Relaxed surfaces of ZnTeInAs (Pmn21)

Miller indices refer to the conventional cell with roughly a = 4.3 Å, b = 8.6 Å, c = 6.1 Å. A slab's termination, or an adsorbate's site, needn't be the most stable one. Unless it was free, the lattice is the bulk crystal's, which may come from another functional.

A (010) slab (4 As, 4 In, 4 Te and 4 Zn atoms), relaxed in r2SCAN+rVV10:
16
Lattice="4.298 0 0 0 6.0861 0 0 0 29.4785" pbc="T T F"
Te 0 1.353 7.002
Zn 2.149 2.607 7.758
As 2.149 4.41 9.315
In 0 5.908 9.406
In 2.149 2.857 11.435
As 0 1.351 11.552
Zn 0 6.073 13.542
Te 2.149 4.533 13.737
Te 0 1.49 15.742
Zn 2.149 3.03 15.936
As 2.149 4.394 17.927
In 0 5.9 18.044
In 2.149 2.865 20.073
As 0 1.367 20.164
Zn 0 5.65 21.72
Te 2.149 4.396 22.477
